Relaxed structures: Fm-3m Cu(110) on P42/mnm RuO2(100)

3 cells of Cu(110) on 2 of RuO2(100), with [1-1-2] along [010]; the film is strained by +2.2% and +0.6% in the plane and −0.8% along its normal. The learned potential PET-MAD placed the film on the substrate, for up to three pairs of terminations. DFT then relaxed up to 6 Å on each side of the interface, with the rest of the substrate held and the rest of the film rigid, and the same atoms of each slab alone.

The interface (Cu30O24Ru12), relaxed in r2SCAN+rVV10:
66
Lattice="0 4.4686 0 -6.2205 0 0 0 0 38.4" pbc="T T F"
O -3.111 1.589 6.556
O -0.001 1.589 6.556
Ru -4.666 2.157 7.484
Ru -1.556 2.157 7.484
O -6.219 3.132 8.33
O -3.109 3.132 8.33
O -4.665 0.871 8.857
O -1.555 0.871 8.857
Ru -3.11 0.006 9.726
Ru 0 0.006 9.726
O -4.665 3.604 10.594
O -1.554 3.604 10.594
O -6.22 1.369 11.105
O -3.11 1.369 11.105
Ru -4.665 2.234 11.969
Ru -1.555 2.234 11.969
O -3.11 3.104 12.838
O 0 3.104 12.838
O -4.665 0.869 13.334
O -1.555 0.869 13.334
Ru -3.111 4.466 14.197
Ru -0.003 4.465 14.196
O -4.672 3.596 15.059
O -1.557 3.599 15.06
O -3.121 1.355 15.575
O -0.012 1.356 15.574
Ru -4.683 2.24 16.438
Ru -1.563 2.245 16.44
O -3.132 3.103 17.257
O -0.01 3.127 17.274
O -1.579 0.904 17.834
O -4.681 0.918 17.868
Ru -3.119 4.421 18.596
Ru -0.04 0 18.665
O -1.524 3.361 19.481
O -4.707 3.675 19.576
Cu -0.753 1.986 20.664
Cu -4.841 0.625 20.872
Cu -2.697 3.633 21.005
Cu -4.889 2.805 22.017
Cu -2.801 1.381 22.088
Cu -0.684 4.413 22.079
Cu -0.746 2.167 23.243
Cu -4.88 0.629 23.315
Cu -2.834 3.618 23.357
Cu -4.913 2.875 24.537
Cu -0.756 4.376 24.546
Cu -2.82 1.392 24.571
Cu -4.908 0.647 25.781
Cu -0.759 2.136 25.766
Cu -2.837 3.627 25.799
Cu -2.837 1.393 27.03
Cu -4.911 2.882 27.03
Cu -0.764 4.372 27.03
Cu -4.91 0.647 28.256
Cu -0.763 2.136 28.256
Cu -2.837 3.626 28.256
Cu -2.835 1.39 29.476
Cu -4.908 2.88 29.476
Cu -0.761 4.369 29.476
Cu -4.909 0.642 30.771
Cu -0.762 2.131 30.771
Cu -2.836 3.621 30.771
Cu -2.837 1.386 31.879
Cu -4.91 2.876 31.879
Cu -0.763 4.365 31.879

The strained slab of Fm-3m Cu(110) alone (Cu30), relaxed in r2SCAN+rVV10:
30
Lattice="0 4.4686 0 -6.2205 0 0 0 0 24" pbc="T T F"
Cu -4.953 0.64 6.534
Cu -0.806 2.129 6.534
Cu -2.88 3.619 6.534
Cu -2.878 1.385 7.64
Cu -4.952 2.875 7.64
Cu -0.805 4.364 7.64
Cu -4.951 0.642 8.935
Cu -0.804 2.131 8.935
Cu -2.878 3.621 8.935
Cu -2.879 1.387 10.15
Cu -4.952 2.877 10.15
Cu -0.805 4.367 10.15
Cu -4.953 0.644 11.383
Cu -0.806 2.133 11.383
Cu -2.879 3.623 11.383
Cu -2.88 1.39 12.618
Cu -4.954 2.879 12.618
Cu -0.807 4.369 12.618
Cu -4.953 0.644 13.844
Cu -0.806 2.133 13.844
Cu -2.879 3.623 13.844
Cu -2.878 1.387 15.064
Cu -4.951 2.876 15.064
Cu -0.804 4.366 15.064
Cu -4.952 0.639 16.359
Cu -0.805 2.128 16.359
Cu -2.878 3.618 16.359
Cu -2.88 1.383 17.466
Cu -4.953 2.872 17.466
Cu -0.806 4.362 17.466
